Relaxed point defects in Mg2SSe (P-6m2)

Each is one defect in a periodic cell, named by the atoms that it adds and removes. Nearby atoms may have rearranged, and its site needn't be the most stable one. Unless it was free, the lattice is the bulk crystal's, which may come from another functional.

One S vacancy (Mg24S11Se12, charge -2, atomic moments summing to 0.6 μB), relaxed in r2SCAN+rVV10:
47
Lattice="7.4685 0 -6.2735 -3.7343 6.4679 -6.2735 3.7343 6.4679 6.2735" pbc="T T T"
Mg 3.784 6.691 -11.108
Se 3.761 4.33 -9.415
Se 1.852 7.539 -9.359
Se 5.64 7.545 -9.318
Mg -0.021 6.458 -7.802
Mg 3.745 6.471 -7.805
Mg 5.605 9.737 -7.786
Mg 5.822 3.171 -7.727
S 3.768 2.153 -6.296
S 1.897 5.394 -6.287
S 5.584 5.477 -6.256
S 3.704 8.671 -6.249
Mg 1.9 3.226 -4.769
Mg 5.78 3.203 -4.805
Mg -0.023 6.492 -4.778
Mg 3.739 6.46 -4.753
Mg 7.446 6.459 -4.755
Mg 1.816 9.716 -4.748
Mg 5.63 9.744 -4.746
Se 0.018 4.352 -3.24
Se 3.718 4.284 -3.143
Se 1.862 7.547 -3.143
Se 5.588 7.56 -3.139
Se 3.738 10.765 -3.143
Se 7.45 4.37 -3.033
Mg 1.603 3.068 -1.483
Mg 5.555 3.234 -1.526
Mg 0.008 6.443 -1.506
Mg 3.717 6.422 -1.534
Mg 7.487 6.512 -1.514
Mg 1.861 9.714 -1.532
Mg 5.652 9.711 -1.536
S 3.666 2.144 0
S 1.824 5.35 -0.012
S 5.575 5.379 -0.004
S 9.341 5.416 0.017
S 3.76 8.581 -0.035
S 0.015 8.652 0.003
S 1.935 11.8 -0.029
Mg 1.584 3.1 1.478
Mg 3.71 6.435 1.516
Mg 7.512 6.466 1.508
Mg 1.873 9.714 1.521
Se 5.637 7.508 3.028
Se 3.697 4.315 3.133
Se 1.849 7.54 3.075
Mg 3.788 6.635 4.798

One S vacancy (Mg24S11Se12, charge -1, atomic moments summing to 0.3 μB), relaxed in r2SCAN+rVV10:
47
Lattice="7.4685 0 -6.2735 -3.7343 6.4679 -6.2735 3.7343 6.4679 6.2735" pbc="T T T"
Mg 3.739 6.669 -11.029
Se 3.753 4.326 -9.415
Se 1.834 7.521 -9.322
Se 5.627 7.538 -9.319
Mg 5.773 3.142 -7.802
Mg 3.751 6.447 -7.788
Mg -0.041 6.471 -7.791
Mg 5.612 9.732 -7.785
S 3.803 2.155 -6.293
S 5.643 5.347 -6.264
S 1.889 5.388 -6.276
S -1.888 5.452 -6.291
S 3.731 8.64 -6.248
Mg 1.897 3.233 -4.77
Mg 7.447 6.436 -4.766
Mg -0.021 6.503 -4.763
Mg 5.745 3.137 -4.746
Mg 3.743 6.439 -4.744
Mg 1.837 9.711 -4.741
Mg 5.623 9.734 -4.741
Se 0.004 4.341 -3.235
Se 3.73 4.283 -3.141
Se 7.453 4.341 -3.053
Se 1.859 7.544 -3.143
Se 5.596 7.543 -3.147
Se 3.727 10.782 -3.135
Mg 1.712 3.14 -1.535
Mg 5.571 3.23 -1.512
Mg 0.019 6.438 -1.52
Mg 3.723 6.442 -1.543
Mg 7.484 6.5 -1.522
Mg 1.844 9.728 -1.539
Mg 5.638 9.71 -1.541
S 3.672 2.162 0.01
S 1.839 5.34 -0.022
S 5.591 5.388 -0.005
S 9.367 5.453 0.012
S 0.006 8.649 -0.007
S 3.744 8.62 -0.035
Mg 1.706 3.151 1.527
Mg 3.714 6.45 1.502
Mg 7.502 6.47 1.513
Mg 1.855 9.732 1.506
Se 1.825 7.534 3.038
Se 5.616 7.524 3.043
Se 3.704 4.327 3.132
Mg 3.719 6.646 4.735

One S vacancy (Mg24S11Se12, charge -3, atomic moments summing to 0.3 μB), relaxed in r2SCAN+rVV10:
47
Lattice="7.4685 0 -6.2735 -3.7343 6.4679 -6.2735 3.7343 6.4679 6.2735" pbc="T T T"
Mg 3.777 6.826 -11.109
Se 3.764 4.331 -9.415
Se 1.823 7.521 -9.28
Se 5.658 7.534 -9.248
Mg 3.754 6.449 -7.792
Mg -0.057 6.462 -7.794
Mg 5.619 9.753 -7.778
Mg 5.931 3.099 -7.728
S 3.816 2.153 -6.314
S 1.913 5.381 -6.281
S 5.601 5.443 -6.236
S 3.712 8.674 -6.223
Mg 5.874 3.136 -4.793
Mg 1.922 3.23 -4.776
Mg 7.432 6.425 -4.763
Mg -0.048 6.516 -4.782
Mg 3.745 6.442 -4.747
Mg 1.805 9.716 -4.739
Mg 5.641 9.759 -4.74
Se 0.018 4.372 -3.309
Se 3.728 4.279 -3.142
Se 1.858 7.544 -3.143
Se 5.593 7.554 -3.142
Se 3.735 10.773 -3.14
Se 7.445 4.386 -2.965
Mg 1.508 3.01 -1.483
Mg 5.54 3.23 -1.51
Mg 0.016 6.408 -1.502
Mg 3.713 6.413 -1.543
Mg 7.507 6.532 -1.511
Mg 1.848 9.728 -1.537
Mg 5.67 9.713 -1.543
S 3.766 8.587 -0.06
S 3.627 2.146 0.019
S 1.809 5.319 -0.031
S 5.567 5.374 -0.004
S 9.362 5.454 0.033
S 0.012 8.672 -0.002
S 1.915 11.832 -0.048
Mg 1.491 3.049 1.483
Mg 3.7 6.425 1.5
Mg 7.54 6.474 1.505
Mg 1.86 9.734 1.508
Se 1.817 7.525 2.995
Se 5.649 7.497 2.96
Se 3.698 4.327 3.132
Mg 3.777 6.75 4.784

One interstitial S atom (Mg24S13Se12, charge -2), loosely relaxed in r2SCAN+rVV10:
49
Lattice="7.4685 0 -6.2735 -3.7343 6.4679 -6.2735 3.7343 6.4679 6.2735" pbc="T T T"
Mg 3.847 6.551 -11.191
Se 5.574 7.525 -9.388
Mg -0.011 6.545 -7.869
Mg 3.685 6.479 -7.808
Mg 5.621 9.7 -7.808
Mg 5.5 3.261 -7.71
S 1.809 5.41 -6.257
S 5.482 5.457 -6.253
S 7.438 8.486 -6.251
S 3.85 8.666 -6.253
S 5.653 11.874 -6.26
S 6.992 2.431 -5.983
S 0.46 8.843 -5.984
Mg -0.139 6.532 -4.891
Mg 1.747 3.255 -4.823
Mg 7.428 6.375 -4.753
Mg 3.659 6.513 -4.754
Mg 5.665 9.71 -4.754
Mg 5.367 3.358 -4.628
Mg 2.073 9.796 -4.637
Se 5.578 7.527 -3.165
Se 5.56 1.109 -3.061
Se -0.064 4.272 -3.081
Se 3.632 4.306 -3.079
Se 7.46 4.322 -3.083
Se 1.862 7.503 -3.079
Se 9.336 7.462 -3.092
Se 0.016 10.753 -3.08
Se 3.759 10.819 -3.09
Se 7.421 10.768 -3.091
Mg 1.74 3.197 -1.62
Mg -0.033 6.421 -1.528
Mg 3.736 6.454 -1.534
Mg 7.444 6.473 -1.534
Mg 5.571 9.674 -1.54
Mg 5.659 3.262 -1.432
Mg 1.851 9.601 -1.443
S 1.846 1.089 -0.479
S 5.677 5.42 -0.057
S 3.707 8.521 -0.058
S 7.361 8.671 -0.062
S 1.843 5.309 0.01
S 1.842 11.341 0.262
Mg 1.855 3.059 1.363
Mg 3.728 6.346 1.447
Mg 7.54 6.527 1.454
Mg 1.833 9.455 1.626
Se 5.573 7.52 2.733
Mg 3.797 6.396 4.656

One interstitial S atom (Mg24S13Se12, charge -1, atomic moments summing to 0.7 μB), loosely relaxed in r2SCAN+rVV10:
49
Lattice="7.4685 0 -6.2735 -3.7343 6.4679 -6.2735 3.7343 6.4679 6.2735" pbc="T T T"
Mg 3.774 6.317 -11.015
Se 5.613 7.517 -9.382
Mg 5.488 3.317 -7.803
Mg -0.091 6.477 -7.786
Mg 3.694 6.504 -7.8
Mg 5.613 9.649 -7.784
S 1.872 5.386 -6.286
S 5.463 5.571 -6.276
S 0.197 8.646 -6.253
S 3.77 8.645 -6.268
S 5.637 11.817 -6.258
S 7.142 3.111 -6.11
Mg 1.842 3.224 -4.778
Mg -0.022 6.422 -4.774
Mg 3.701 6.494 -4.754
Mg 1.944 9.68 -4.76
Mg 5.612 9.656 -4.753
Mg 7.462 6.401 -4.745
Mg 5.366 3.292 -4.633
Se 5.613 1.067 -3.171
Se 0.009 10.67 -3.177
Se 0.004 4.29 -3.143
Se 3.661 4.309 -3.078
Se 1.872 7.499 -3.135
Se 5.602 7.527 -3.134
Se 9.36 7.516 -3.089
Se 3.747 10.748 -3.145
Se 7.448 10.733 -3.144
Se 7.48 4.344 -3.028
Mg 1.798 3.187 -1.514
Mg 5.644 3.236 -1.496
Mg -0.016 6.433 -1.503
Mg 3.766 6.457 -1.513
Mg 7.468 6.463 -1.507
Mg 1.923 9.572 -1.517
Mg 5.585 9.69 -1.525
S 1.073 1.158 -0.2
S 1.945 5.433 0.007
S 5.644 5.376 -0.007
S 3.8 8.537 -0.018
S 0.018 8.56 0.02
S 7.437 8.629 -0.034
S 2.032 11.476 0.034
Mg 1.825 3.188 1.503
Mg 3.785 6.418 1.49
Mg 7.506 6.44 1.497
Mg 1.924 9.553 1.538
Se 5.665 7.497 2.962
Mg 3.666 6.209 4.623

One interstitial Se atom (Mg24S12Se13, charge -2), loosely relaxed in r2SCAN+rVV10:
49
Lattice="7.4685 0 -6.2735 -3.7343 6.4679 -6.2735 3.7343 6.4679 6.2735" pbc="T T T"
Mg 3.644 6.525 -10.904
Se 5.591 7.537 -8.932
Mg 5.365 3.347 -7.898
Mg 3.651 6.537 -7.693
Mg 5.706 9.733 -7.698
Mg -0.11 6.542 -7.649
S 6.983 2.401 -6.558
S 1.815 5.416 -6.273
S 5.525 5.425 -6.188
S 7.478 8.533 -6.187
S 3.816 8.682 -6.187
Se -1.848 7.549 -5.738
Mg 5.523 3.274 -4.827
Mg 1.94 9.749 -4.831
Mg 1.834 3.229 -4.732
Mg 3.754 6.484 -4.723
Mg 7.441 6.48 -4.723
Mg 5.608 9.678 -4.723
Mg 0.007 6.344 -4.625
Se 5.592 1.116 -3.177
Se -0.04 4.276 -3.171
Se 3.713 4.342 -3.185
Se 7.541 4.34 -3.177
Se 1.848 7.465 -3.174
Se 0.032 10.755 -3.183
Se 3.768 10.776 -3.181
Se 7.405 10.827 -3.172
Se 5.595 7.543 -3.09
Mg 5.832 3.39 -1.633
Mg 1.883 9.436 -1.631
Mg 3.762 6.385 -1.505
Mg 7.529 6.537 -1.504
Mg 5.516 9.721 -1.504
Mg 1.877 3.099 -1.378
Mg -0.023 6.362 -1.423
S 4.209 2.469 -0.306
S 1.895 11.309 -0.294
S 1.88 5.336 -0.003
S 9.39 5.43 -0.005
S 5.715 5.484 -0.01
S 3.755 8.498 -0.012
S 7.344 8.675 -0.009
Mg 1.866 9.616 1.446
Mg 3.75 6.443 1.542
Mg 7.484 6.495 1.543
Mg 1.951 3.3 1.637
Se 1.844 7.513 3.091
Se 5.594 7.542 3.115
Mg 3.852 6.528 4.901

One interstitial Se atom (Mg24S12Se13, charge -1, atomic moments summing to 0.6 μB), loosely relaxed in r2SCAN+rVV10:
49
Lattice="7.4685 0 -6.2735 -3.7343 6.4679 -6.2735 3.7343 6.4679 6.2735" pbc="T T T"
Mg 3.575 6.308 -11.135
Se 3.72 4.341 -9.409
Se 5.601 7.548 -8.206
Mg 5.559 3.301 -7.852
Mg -0.057 6.467 -7.878
Mg 3.522 6.415 -7.772
Mg 5.649 9.915 -7.768
S 1.875 5.344 -6.319
S 5.63 5.248 -6.092
S 3.602 8.687 -6.089
Mg 0.23 6.405 -4.857
Mg 1.896 3.206 -4.801
Mg 5.635 3.168 -4.798
Mg 3.795 6.466 -4.762
Mg 7.441 6.521 -4.754
Mg 1.787 9.708 -4.799
Mg 5.575 9.652 -4.756
Se -1.861 7.537 -4.489
Se 5.619 1.049 -3.238
Se 0.007 4.342 -3.232
Se 3.726 4.313 -3.19
Se 3.732 10.777 -3.188
Se 7.497 4.305 -3.136
Se 1.85 7.517 -3.132
Se 5.593 7.544 -3.126
Mg 1.901 3.184 -1.61
Mg 5.68 3.24 -1.58
Mg 3.773 6.447 -1.562
Mg 7.467 6.514 -1.565
Mg 1.823 9.63 -1.579
Mg 5.568 9.68 -1.566
Mg 0.153 6.317 -1.489
S 3.885 2.219 -0.286
S -0.118 2.26 -0.285
S 1.846 11.699 -0.287
S 1.913 5.416 -0.047
S 5.614 5.425 -0.048
S 9.3 5.42 -0.05
S 3.766 8.613 -0.048
S 7.444 8.615 -0.046
S 0.12 8.713 0.186
Mg 1.806 3.445 1.403
Mg 3.74 6.505 1.47
Mg 7.433 6.454 1.472
Mg 1.912 9.766 1.475
Se 3.692 4.303 3.036
Se 5.596 7.538 3.034
Se 1.868 7.538 3.088
Mg 3.762 6.516 4.669

One interstitial Mg atom (Mg25S12Se12, charge +2), relaxed in r2SCAN+rVV10:
49
Lattice="7.4685 0 -6.2735 -3.7343 6.4679 -6.2735 3.7343 6.4679 6.2735" pbc="T T T"
Mg 3.476 6.313 -10.931
Mg 0.213 6.279 -7.886
Mg 5.513 3.234 -7.814
Mg 3.751 6.463 -7.82
Mg 5.563 9.649 -7.825
S 7.343 2.226 -6.273
S 1.895 5.349 -6.277
S 5.592 5.4 -6.319
S 3.734 8.597 -6.318
S 7.431 8.609 -6.323
Mg 3.754 6.473 -4.771
Mg 7.405 6.487 -4.769
Mg 5.579 9.638 -4.772
Mg 1.859 3.183 -4.722
Mg 5.537 3.267 -4.732
Mg 0.224 6.323 -4.666
Mg 1.9 9.699 -4.736
Se -1.897 7.526 -3.386
Se 3.735 4.334 -3.155
Se 9.268 7.525 -3.152
Se 3.733 10.717 -3.159
Se 5.57 1.087 -3.134
Se -0.057 4.279 -3.139
Se 7.415 4.336 -3.117
Se 1.883 7.531 -3.122
Se 5.567 7.524 -3.137
Se -0.008 10.744 -3.141
Se 7.418 10.733 -3.125
Se 1.835 1.063 -2.88
Mg 1.856 3.517 -1.613
Mg -0.05 6.486 -1.554
Mg 5.616 3.263 -1.538
Mg 3.749 6.484 -1.505
Mg 7.4 6.475 -1.504
Mg 1.865 9.627 -1.544
Mg 5.591 9.635 -1.506
Mg 1.847 1.065 -0.028
S 3.827 2.212 0.001
S 1.848 5.436 0.007
S 5.579 5.404 0.044
S 9.276 5.356 0.001
S 3.74 8.608 0.045
S 7.437 8.595 0.049
S 1.872 11.711 0
Mg 3.739 6.481 1.547
Mg 1.823 9.624 1.539
Mg 1.815 3.498 1.609
Mg 7.407 6.458 1.552
Mg 3.457 6.316 4.654

S in place of one Mg atom (Mg23S13Se12, charge +2), loosely relaxed in r2SCAN+rVV10:
48
Lattice="7.4685 0 -6.2735 -3.7343 6.4679 -6.2735 3.7343 6.4679 6.2735" pbc="T T T"
S 3.745 6.474 -10.592
Se 5.518 7.495 -9.547
Mg 5.743 3.216 -7.775
Mg -0.07 6.355 -7.775
Mg 5.545 9.832 -7.769
Mg 3.738 6.459 -7.585
S 3.752 2.219 -6.353
S 1.894 5.365 -6.305
S 5.621 5.419 -6.304
S 0.056 8.591 -6.35
S 3.718 8.615 -6.304
S 7.422 8.601 -6.347
Mg 1.903 3.191 -4.752
Mg 5.627 3.31 -4.822
Mg 0.058 6.4 -4.824
Mg 7.484 6.511 -4.751
Mg 1.819 9.687 -4.751
Mg 5.525 9.685 -4.819
Mg 3.738 6.466 -4.678
Se 5.655 1.039 -3.272
Se 7.469 10.852 -3.267
Se 0.023 4.307 -3.16
Se 7.457 4.323 -3.16
Se 3.717 10.75 -3.155
Se 1.925 1.054 -3.133
Se 3.77 4.269 -3.147
Se 1.805 7.517 -3.15
Se 5.613 7.599 -3.147
Se 9.321 7.591 -3.132
Se -0.053 10.738 -3.136
Mg 1.91 3.217 -1.547
Mg 5.645 3.361 -1.474
Mg 0.104 6.357 -1.467
Mg 3.74 6.465 -1.505
Mg 7.461 6.504 -1.546
Mg 1.835 9.67 -1.549
Mg 5.467 9.665 -1.47
S 0.045 2.219 -0.013
S 1.913 5.404 0.002
S 5.582 5.411 0.006
S 9.268 5.391 -0.007
S 3.735 8.586 0.003
S 1.919 11.792 -0.012
Mg 1.855 3.316 1.448
Mg 7.408 6.41 1.452
Mg 1.946 9.666 1.45
Mg 3.739 6.468 1.569
Mg 3.741 6.466 4.929

S in place of one Mg atom (Mg23S13Se12, charge -2), loosely relaxed in r2SCAN+rVV10:
48
Lattice="7.4685 0 -6.2735 -3.7343 6.4679 -6.2735 3.7343 6.4679 6.2735" pbc="T T T"
Se 5.656 7.667 -9.154
Se 3.643 4.225 -9.141
Mg 3.734 6.497 -7.905
Mg 0.154 6.621 -7.887
Mg 5.567 9.784 -7.76
Mg 5.576 3.258 -7.728
S 3.682 8.629 -6.251
S 3.712 2.144 -6.222
S 1.785 5.425 -6.209
S 5.575 5.426 -6.205
S 7.499 8.692 -6.172
S -2.287 5.578 -5.193
Mg 3.716 6.484 -4.775
Mg 1.834 9.72 -4.774
Mg 5.606 3.198 -4.737
Mg 1.833 3.279 -4.727
Mg 7.442 6.481 -4.708
Mg 5.66 9.831 -4.715
Mg -0.078 6.506 -4.631
Se 3.736 10.767 -3.24
Se 5.629 1.101 -3.149
Se 3.712 4.32 -3.12
Se 7.407 4.325 -3.148
Se 1.858 7.523 -3.137
Se 9.308 7.532 -3.091
Se 5.552 7.557 -3.12
Se 0.007 4.322 -3.039
Mg 1.799 9.548 -1.595
Mg 1.817 3.238 -1.509
Mg 5.576 3.2 -1.537
Mg -0.022 6.486 -1.452
Mg 3.712 6.455 -1.502
Mg 7.409 6.451 -1.506
Mg 5.514 9.705 -1.466
S 1.945 11.846 -0.888
S 9.235 5.371 -0.076
S 3.674 2.134 0.008
S -0.017 2.264 -0.04
S 1.845 5.439 0.017
S 5.55 5.4 -0.02
S 3.667 8.666 0.012
Mg 7.517 6.496 1.522
Mg 1.78 3.133 1.561
Mg 3.717 6.469 1.569
Mg 1.796 9.696 1.686
Se 3.648 4.276 3.011
Se 5.584 7.626 3.02
Mg 3.588 6.572 4.955

S in place of one Mg atom (Mg23S13Se12, charge -4), relaxed in r2SCAN+rVV10:
48
Lattice="7.4685 0 -6.2735 -3.7343 6.4679 -6.2735 3.7343 6.4679 6.2735" pbc="T T T"
S 2.86 6.33 -11.181
Se 3.842 4.152 -9.134
Se 1.649 7.702 -8.791
Mg 3.732 6.47 -7.963
Mg 5.531 9.448 -7.896
Mg -0.166 6.393 -7.788
Mg 5.723 3.325 -7.666
S 5.634 5.553 -6.37
S 3.893 2.107 -6.17
S 1.902 5.324 -6.205
S 3.725 8.589 -6.18
S -0.047 8.691 -6.119
Mg 5.885 10.386 -4.883
Mg 3.777 6.449 -4.821
Mg -0.012 6.468 -4.773
Mg 7.425 6.483 -4.778
Mg 6.157 2.203 -4.727
Mg 2.004 3.235 -4.722
Mg 1.866 9.72 -4.737
Se 7.308 4.155 -3.494
Se 0.046 4.358 -3.196
Se -1.851 7.506 -3.176
Se 3.817 10.779 -3.196
Se 3.781 4.384 -3.113
Se 1.881 7.584 -3.11
Se 5.557 7.577 -3.138
Se 0.021 10.806 -3.089
Mg 2.022 3.303 -1.604
Mg -0.024 6.534 -1.554
Mg 7.316 6.642 -1.578
Mg 5.728 3.448 -1.466
Mg 3.72 6.475 -1.507
Mg 1.907 9.732 -1.509
Mg 5.615 9.699 -1.511
S 8.729 5.017 -0.657
S 0.224 2.316 -0.348
S 5.528 5.448 0.032
S 1.874 5.494 -0.004
S 3.793 8.63 -0.013
S 0.033 8.747 0.045
S 1.987 11.776 -0.05
Mg 1.882 3.233 1.49
Mg 7.809 6.477 1.541
Mg 3.739 6.473 1.614
Mg 1.885 9.752 1.594
Se 5.658 7.541 3.034
Se 1.868 7.532 3.106
Mg 3.482 6.317 5.313

S in place of one Mg atom (Mg23S13Se12, charge +1, atomic moments summing to 0.7 μB), relaxed in r2SCAN+rVV10:
48
Lattice="7.4685 0 -6.2735 -3.7343 6.4679 -6.2735 3.7343 6.4679 6.2735" pbc="T T T"
S 3.864 6.428 -10.043
Mg 5.734 3.215 -7.799
Mg -0.075 6.374 -7.827
Mg 5.538 9.827 -7.8
Mg 3.668 6.5 -7.572
S 1.888 5.358 -6.326
S 5.602 5.433 -6.337
S 3.711 8.627 -6.324
Mg 0.062 6.404 -4.872
Mg 5.563 9.708 -4.858
Mg 1.906 3.172 -4.764
Mg 5.607 3.266 -4.84
Mg 7.494 6.516 -4.768
Mg 1.805 9.703 -4.771
Mg 3.753 6.473 -4.699
Se 5.383 1.173 -3.158
Se 0.012 4.324 -3.199
Se 3.724 4.315 -3.166
Se 7.428 4.295 -3.199
Se 1.845 7.538 -3.174
Se -1.722 7.588 -3.228
Se 5.624 7.584 -3.166
Se 7.532 10.63 -3.218
Se 3.753 10.74 -3.2
Mg 1.853 3.22 -1.564
Mg 7.487 6.448 -1.559
Mg 1.871 9.712 -1.576
Mg 5.572 3.307 -1.514
Mg 0.081 6.411 -1.5
Mg 3.738 6.469 -1.513
Mg 5.535 9.666 -1.499
S -0.007 8.613 -0.065
S 7.478 8.64 -0.058
S 1.972 11.771 -0.067
S 3.743 2.155 -0.043
S 0.028 2.257 -0.041
S 1.89 5.424 -0.017
S 5.574 5.395 -0.02
S 9.248 5.367 -0.035
S 3.76 8.586 -0.022
Mg 1.845 3.312 1.411
Mg 7.429 6.424 1.437
Mg 1.955 9.653 1.409
Mg 3.73 6.456 1.561
Se 3.68 4.278 3.128
Se 5.602 7.516 3.129
Se 1.873 7.56 3.135
Mg 3.749 6.463 5.109

S in place of one Mg atom (Mg23S13Se12, charge -1, atomic moments summing to 0.6 μB), loosely relaxed in r2SCAN+rVV10:
48
Lattice="7.4685 0 -6.2735 -3.7343 6.4679 -6.2735 3.7343 6.4679 6.2735" pbc="T T T"
Se 3.668 4.236 -9.209
Se 5.671 7.625 -9.247
Mg 3.728 6.502 -7.882
Mg 0.142 6.61 -7.889
Mg 5.535 9.799 -7.763
Mg 5.595 3.264 -7.741
S 3.713 2.158 -6.254
S -0.042 8.598 -6.253
S 3.698 8.629 -6.261
S 1.804 5.418 -6.238
S 5.58 5.436 -6.238
S 7.487 8.69 -6.208
S -2.422 5.66 -5.035
Mg 3.734 6.475 -4.769
Mg 1.836 9.72 -4.767
Mg 5.614 3.188 -4.747
Mg 1.864 3.253 -4.731
Mg 0.013 6.485 -4.658
Mg 7.433 6.483 -4.722
Mg 5.612 9.801 -4.728
Se 7.412 4.321 -3.157
Se 3.721 10.778 -3.174
Se 5.634 1.094 -3.145
Se 0.016 4.316 -3.084
Se 3.721 4.314 -3.13
Se 1.878 7.527 -3.131
Se 9.297 7.531 -3.109
Se 5.56 7.563 -3.118
Mg 1.816 9.577 -1.586
Mg 1.828 3.231 -1.522
Mg 5.569 3.197 -1.543
Mg 3.721 6.441 -1.501
Mg 7.402 6.442 -1.507
Mg 0.007 6.465 -1.467
Mg 5.506 9.691 -1.465
S 1.849 11.918 -0.723
S -0.016 2.271 -0.055
S 9.221 5.372 -0.058
S 1.858 5.426 0.023
S 5.551 5.393 -0.005
S 3.666 8.67 0.028
Mg 1.789 3.183 1.527
Mg 7.516 6.497 1.521
Mg 3.721 6.454 1.572
Mg 1.842 9.655 1.662
Se 3.66 4.273 3.073
Se 5.586 7.598 3.051
Mg 3.523 6.602 4.921

S in place of one Mg atom (Mg23S13Se12, charge -3, atomic moments summing to 0.7 μB), loosely relaxed in r2SCAN+rVV10:
48
Lattice="7.4685 0 -6.2735 -3.7343 6.4679 -6.2735 3.7343 6.4679 6.2735" pbc="T T T"
S 2.466 6.509 -11.164
Se 3.797 4.192 -9.264
Se 1.775 7.673 -8.806
Mg 3.789 6.416 -7.896
Mg 5.641 9.447 -7.936
Mg 5.675 3.293 -7.769
Mg -0.099 6.417 -7.74
S 5.631 5.488 -6.353
S 3.786 2.138 -6.247
S 1.909 5.346 -6.193
S 3.802 8.632 -6.169
S -0.018 8.668 -6.177
Mg 5.706 10.093 -4.855
Mg -0.013 6.47 -4.756
Mg 3.794 6.457 -4.785
Mg 7.465 6.473 -4.789
Mg 5.875 2.56 -4.733
Mg 1.946 3.234 -4.737
Mg 1.903 9.672 -4.723
Se 7.381 4.216 -3.363
Se 0.051 4.351 -3.197
Se -1.88 7.492 -3.192
Se 0.07 10.754 -3.19
Se 1.893 1.08 -3.148
Se 3.796 4.332 -3.128
Se 1.892 7.538 -3.119
Se 5.614 7.557 -3.135
Se 3.787 10.795 -3.141
Mg 1.981 3.327 -1.579
Mg -0.018 6.503 -1.559
Mg 7.411 6.494 -1.608
Mg 3.76 6.488 -1.517
Mg 1.902 9.723 -1.526
Mg 5.651 9.699 -1.513
Mg 5.716 3.406 -1.439
S 9.088 5.049 -0.619
S 0.164 2.384 -0.252
S 5.623 5.438 0.022
S 1.931 5.465 -0.01
S 3.782 8.628 -0.004
S 0.054 8.653 0.005
S 1.949 11.79 -0.044
Mg 1.895 3.214 1.49
Mg 3.744 6.472 1.609
Mg 7.517 6.52 1.567
Mg 1.873 9.739 1.556
Se 1.88 7.545 3.116
Mg 3.64 6.468 5.293

Se in place of one Mg atom (Mg23S12Se13, charge +2), loosely relaxed in r2SCAN+rVV10:
48
Lattice="7.4685 0 -6.2735 -3.7343 6.4679 -6.2735 3.7343 6.4679 6.2735" pbc="T T T"
Se 3.741 6.468 -10.882
Mg 5.651 3.226 -7.789
Mg -0.021 6.422 -7.789
Mg 5.585 9.754 -7.786
Mg 3.736 6.458 -7.671
S 3.734 2.204 -6.328
S 1.876 5.379 -6.293
S 5.62 5.402 -6.297
S 0.051 8.601 -6.326
S 3.743 8.625 -6.298
S 7.435 8.594 -6.317
Mg 5.595 3.303 -4.782
Mg 0.063 6.427 -4.778
Mg 1.848 9.689 -4.752
Mg 5.548 9.667 -4.773
Mg 1.886 3.216 -4.747
Mg 3.74 6.465 -4.71
Mg 7.477 6.483 -4.746
Se 5.625 1.079 -3.228
Se -1.9 7.52 -3.234
Se 7.461 10.802 -3.222
Se 1.894 1.061 -3.127
Se 0.009 4.282 -3.129
Se 3.76 4.298 -3.144
Se 7.471 4.315 -3.134
Se 1.834 7.516 -3.147
Se 5.599 7.575 -3.139
Se 9.323 7.564 -3.124
Se -0.015 10.758 -3.127
Se 3.695 10.771 -3.127
Mg 1.939 3.229 -1.547
Mg 5.639 3.326 -1.491
Mg 0.07 6.378 -1.491
Mg 3.738 6.465 -1.515
Mg 7.44 6.517 -1.546
Mg 1.836 9.638 -1.542
Mg 5.497 9.688 -1.492
S 0.033 2.168 0.021
S 1.894 5.383 -0.002
S 5.61 5.414 0.011
S 9.32 5.4 0.024
S 3.73 8.606 0.007
S 1.887 11.829 0.016
Mg 1.892 3.301 1.49
Mg 3.732 6.466 1.535
Mg 7.416 6.451 1.492
Mg 1.912 9.648 1.491
Mg 3.737 6.466 4.765

Se in place of one Mg atom (Mg23S12Se13, charge -2), loosely relaxed in r2SCAN+rVV10:
48
Lattice="7.4685 0 -6.2735 -3.7343 6.4679 -6.2735 3.7343 6.4679 6.2735" pbc="T T T"
Se 3.632 4.217 -9.113
Se 5.665 7.684 -9.127
Mg 3.739 6.501 -7.885
Mg 0.17 6.637 -7.89
Mg 5.551 9.796 -7.755
Mg 5.579 3.255 -7.728
S 3.711 2.143 -6.222
S 1.795 5.431 -6.205
S 5.578 5.424 -6.201
S 3.675 8.634 -6.248
S 7.501 8.682 -6.164
Se -2.396 5.633 -5.169
Mg 3.726 6.487 -4.771
Mg 1.835 9.727 -4.769
Mg 5.603 3.197 -4.741
Mg 1.839 3.281 -4.73
Mg 7.442 6.48 -4.706
Mg 5.669 9.832 -4.718
Mg -0.045 6.519 -4.638
Se 3.75 10.767 -3.258
Se 5.646 1.096 -3.155
Se 7.404 4.322 -3.151
Se 0.007 4.323 -3.051
Se 3.712 4.325 -3.121
Se 1.863 7.517 -3.132
Se 9.313 7.522 -3.087
Se 5.552 7.556 -3.118
Mg 1.785 9.53 -1.587
Mg 1.819 3.244 -1.512
Mg 5.575 3.201 -1.54
Mg 3.718 6.448 -1.499
Mg 7.402 6.455 -1.508
Mg 5.491 9.699 -1.461
Mg -0.022 6.473 -1.448
S 1.992 11.821 -0.953
S -0.02 2.278 -0.054
S 9.214 5.372 -0.086
S 3.683 2.14 0.009
S 1.845 5.439 0.016
S 5.551 5.399 -0.021
S 3.664 8.655 0.014
Mg 7.513 6.501 1.521
Mg 1.775 3.133 1.558
Mg 3.723 6.463 1.568
Mg 1.803 9.658 1.689
Se 3.637 4.274 3.01
Se 5.579 7.637 3.017
Mg 3.608 6.556 4.949
